Relaxed structures: Fm-3m NaF(100) on P4/nmm PrOI(001)

8 cells of NaF(100) on 5 of PrOI(001), with [010] along [120]; the film is strained by +0.9% and +0.9% in the plane and −0.1% along its normal. The learned potential PET-MAD placed the film on the substrate, for up to three pairs of terminations. DFT then relaxed up to 6 Å on each side of the interface, with the rest of the substrate held and the rest of the film rigid, and the same atoms of each slab alone.

The interface (64 F, 20 I, 64 Na, 20 O and 20 Pr atoms), relaxed in r2SCAN+rVV10:
188
Lattice="4.1046 8.2093 0 -8.2093 4.1046 0 0 0 48" pbc="T T F"
I -6.155 4.103 6.608
I -2.05 4.103 6.608
I -6.155 8.208 6.608
I -2.05 8.208 6.608
I 2.054 8.208 6.608
Pr 0.004 2.047 8.545
Pr -4.101 6.152 8.545
Pr 0.004 6.152 8.545
Pr -4.101 10.256 8.545
Pr 0.004 10.256 8.545
O -2.05 2.049 9.752
O -8.205 4.103 9.754
O -4.1 4.103 9.754
O 0.004 4.103 9.754
O -6.154 6.154 9.752
O -2.05 6.154 9.752
O 2.055 6.154 9.752
O -4.1 8.208 9.754
O 0.004 8.208 9.754
O -2.05 10.258 9.752
Pr -6.157 4.105 10.97
Pr -2.052 4.105 10.97
Pr 2.052 4.105 10.97
Pr -2.052 8.209 10.97
Pr 2.052 8.209 10.97
I -4.105 2.052 12.849
I 0 2.052 12.849
I -4.105 6.157 12.849
I 0 6.157 12.849
I -4.105 10.262 12.849
I -6.157 4.105 15.97
I -2.052 4.105 15.97
I 2.052 4.105 15.97
I -2.052 8.209 15.97
I 2.052 8.209 15.97
Pr -4.105 2.052 17.849
Pr 0 2.052 17.849
Pr -4.105 6.157 17.849
Pr 0 6.157 17.849
Pr -4.105 10.262 17.849
O 0 -0.001 19.033
O -2.052 2.052 19.033
O -4.104 4.105 19.031
O 0 4.105 19.033
O -6.156 6.157 19.031
O -2.053 6.158 19.031
O 2.052 6.157 19.033
O -4.105 8.209 19.031
O 0 8.21 19.033
O -2.052 10.262 19.033
Pr -6.156 4.105 20.213
Pr -2.053 4.106 20.213
Pr -6.156 8.208 20.213
Pr -2.054 8.209 20.213
Pr 2.053 8.209 20.211
I 0.01 2.046 22.107
I -4.099 2.063 22.108
I -4.104 6.157 22.095
I -0.01 6.162 22.108
I -4.11 10.252 22.108
F -1.02 2.09 25.422
Na -3.064 3.112 25.412
F -5.116 4.139 25.383
Na 0.023 4.141 25.407
Na -7.162 5.175 25.411
F -2.028 5.158 25.383
Na -4.081 6.193 25.412
F 1.066 6.192 25.42
F -6.135 7.227 25.381
Na -1.001 7.209 25.411
F -3.047 8.246 25.382
Na 2.077 8.245 25.434
Na -5.099 9.274 25.411
F 0.022 9.255 25.422
Na -2.029 10.297 25.408
F -4.08 11.34 25.42
Na -1.008 2.09 27.693
F -3.062 3.117 27.69
Na -5.113 4.141 27.68
F 0.022 4.141 27.688
F -7.159 5.173 27.689
Na -2.03 5.163 27.68
F -4.083 6.193 27.682
Na 1.051 6.192 27.692
Na -6.135 7.223 27.68
F -1.006 7.213 27.689
Na -3.054 8.245 27.679
F 2.075 8.245 27.704
F -5.103 9.269 27.689
Na 0.02 9.268 27.692
F -2.03 10.298 27.688
Na -4.081 11.327 27.692
F -1.005 2.09 29.975
Na -3.058 3.116 29.971
F -5.109 4.142 29.97
Na 0.022 4.142 29.971
Na -7.16 5.17 29.971
F -2.031 5.167 29.97
Na -4.082 6.194 29.968
F 1.049 6.193 29.975
F -6.134 7.221 29.97
Na -1.005 7.218 29.971
F -3.055 8.245 29.97
Na 2.074 8.246 29.976
Na -5.107 9.272 29.971
F 0.021 9.272 29.975
Na -2.03 10.299 29.971
F -4.081 11.325 29.974
Na -1.004 2.089 32.254
F -3.056 3.115 32.254
Na -5.108 4.141 32.254
F 0.022 4.141 32.254
F -7.161 5.167 32.254
Na -2.03 5.167 32.254
F -4.082 6.194 32.254
Na 1.049 6.194 32.254
Na -6.135 7.22 32.254
F -1.004 7.22 32.254
Na -3.056 8.246 32.254
F 2.075 8.246 32.254
F -5.108 9.272 32.254
Na 0.022 9.272 32.254
F -2.03 10.298 32.254
Na -4.082 11.324 32.254
F -1.004 2.089 34.525
Na -3.056 3.115 34.525
F -5.108 4.141 34.525
Na 0.022 4.141 34.525
Na -7.161 5.167 34.525
F -2.03 5.167 34.525
Na -4.082 6.194 34.525
F 1.049 6.194 34.525
F -6.135 7.22 34.525
Na -1.004 7.22 34.525
F -3.056 8.246 34.525
Na 2.075 8.246 34.525
Na -5.108 9.272 34.525
F 0.022 9.272 34.525
Na -2.03 10.298 34.525
F -4.082 11.324 34.525
Na -1.004 2.089 36.796
F -3.056 3.115 36.796
Na -5.108 4.141 36.796
F 0.022 4.141 36.796
F -7.161 5.167 36.796
Na -2.03 5.167 36.796
F -4.082 6.194 36.796
Na 1.049 6.194 36.796
Na -6.135 7.22 36.796
F -1.004 7.22 36.796
Na -3.056 8.246 36.796
F 2.075 8.246 36.796
F -5.108 9.272 36.796
Na 0.022 9.272 36.796
F -2.03 10.298 36.796
Na -4.082 11.324 36.796
F -0.997 2.093 39.078
Na -3.05 3.119 39.083
F -5.102 4.146 39.078
Na 0.029 4.145 39.083
Na -7.154 5.171 39.083
F -2.023 5.172 39.078
Na -4.076 6.197 39.083
F 1.055 6.198 39.078
F -6.128 7.224 39.078
Na -0.997 7.223 39.083
Na 2.081 8.249 39.083
F -3.049 8.25 39.078
Na -5.102 9.276 39.083
F 0.029 9.276 39.078
Na -2.024 10.302 39.083
F -4.076 11.329 39.078
Na -1.003 2.087 41.351
F -3.054 3.115 41.385
Na -5.108 4.14 41.351
F 0.024 4.141 41.385
F -7.159 5.167 41.385
Na -2.029 5.166 41.351
F -4.08 6.194 41.385
Na 1.05 6.192 41.351
Na -6.134 7.218 41.351
F -1.002 7.22 41.385
Na -3.055 8.245 41.351
F 2.076 8.246 41.385
F -5.107 9.272 41.385
Na 0.023 9.271 41.351
F -2.028 10.298 41.385
Na -4.081 11.323 41.351

The strained slab of Fm-3m NaF(100) alone (64 F and 64 Na atoms), relaxed in r2SCAN+rVV10:
128
Lattice="4.1046 8.2093 0 -8.2093 4.1046 0 0 0 30.24" pbc="T T F"
F -1.002 2.087 7.132
F -5.106 4.139 7.133
Na 0.025 4.14 7.149
Na -7.159 5.166 7.149
F -2.028 5.166 7.134
Na -4.077 6.192 7.149
F 1.05 6.191 7.134
F -6.132 7.218 7.133
F -3.054 8.243 7.133
Na 2.076 8.244 7.149
Na -5.107 9.268 7.15
F 0.024 9.269 7.133
Na -2.028 10.296 7.148
F -4.081 11.322 7.132
Na -3.054 3.112 7.151
Na -1.003 7.215 7.151
Na -1.003 2.087 9.422
F -3.055 3.113 9.426
Na -5.109 4.139 9.422
F 0.023 4.139 9.426
F -7.16 5.165 9.426
Na -2.029 5.165 9.424
F -4.081 6.191 9.426
Na 1.049 6.191 9.424
Na -6.134 7.216 9.423
F -1.003 7.217 9.427
Na -3.056 8.244 9.423
F 2.075 8.244 9.426
F -5.108 9.27 9.427
Na 0.022 9.268 9.422
F -2.029 10.296 9.425
Na -4.082 11.322 9.422
F -1.003 2.087 11.709
Na -3.057 3.113 11.71
F -5.108 4.14 11.709
Na 0.022 4.138 11.71
Na -7.161 5.165 11.709
F -2.03 5.166 11.71
Na -4.082 6.192 11.71
F 1.049 6.192 11.709
F -6.134 7.218 11.709
Na -1.003 7.218 11.71
F -3.055 8.245 11.709
Na 2.075 8.243 11.709
Na -5.108 9.269 11.71
F 0.023 9.271 11.709
Na -2.03 10.297 11.709
F -4.082 11.322 11.709
Na -1.003 2.089 13.992
F -3.056 3.115 13.992
Na -5.108 4.141 13.992
F 0.023 4.141 13.992
F -7.16 5.167 13.992
Na -2.03 5.167 13.992
F -4.082 6.193 13.992
Na 1.049 6.193 13.992
Na -6.134 7.219 13.992
F -1.003 7.219 13.992
Na -3.056 8.246 13.992
F 2.075 8.246 13.992
F -5.108 9.272 13.992
Na 0.023 9.272 13.992
F -2.03 10.298 13.992
Na -4.082 11.324 13.992
F -1.003 2.089 16.263
Na -3.056 3.115 16.263
F -5.108 4.141 16.263
Na 0.023 4.141 16.263
Na -7.16 5.167 16.263
F -2.03 5.167 16.263
Na -4.082 6.193 16.263
F 1.049 6.193 16.263
F -6.134 7.219 16.263
Na -1.003 7.219 16.263
F -3.056 8.246 16.263
Na 2.075 8.246 16.263
Na -5.108 9.272 16.263
F 0.023 9.272 16.263
Na -2.03 10.298 16.263
F -4.082 11.324 16.263
Na -1.003 2.089 18.534
F -3.056 3.115 18.534
Na -5.108 4.141 18.534
F 0.023 4.141 18.534
F -7.16 5.167 18.534
Na -2.03 5.167 18.534
F -4.082 6.193 18.534
Na 1.049 6.193 18.534
Na -6.134 7.219 18.534
F -1.003 7.219 18.534
Na -3.056 8.246 18.534
F 2.075 8.246 18.534
F -5.108 9.272 18.534
Na 0.023 9.272 18.534
F -2.03 10.298 18.534
Na -4.082 11.324 18.534
F -0.997 2.093 20.816
Na -3.05 3.118 20.821
F -5.101 4.145 20.816
Na 0.029 4.145 20.821
Na -7.154 5.171 20.821
F -2.023 5.171 20.816
Na -4.076 6.197 20.821
F 1.056 6.198 20.816
F -6.128 7.224 20.816
Na -0.997 7.223 20.821
F -3.049 8.25 20.816
Na 2.081 8.249 20.821
Na -5.102 9.275 20.821
F 0.03 9.276 20.816
Na -2.023 10.302 20.821
F -4.075 11.329 20.816
Na -1.003 2.087 23.09
F -3.054 3.115 23.123
Na -5.107 4.14 23.09
F 0.024 4.141 23.123
F -7.159 5.167 23.123
Na -2.029 5.166 23.09
F -4.08 6.193 23.123
Na 1.05 6.192 23.09
Na -6.133 7.218 23.09
F -1.002 7.22 23.123
Na -3.055 8.244 23.09
F 2.077 8.246 23.123
F -5.106 9.272 23.123
Na 0.024 9.27 23.09
F -2.028 10.298 23.123
Na -4.081 11.323 23.09
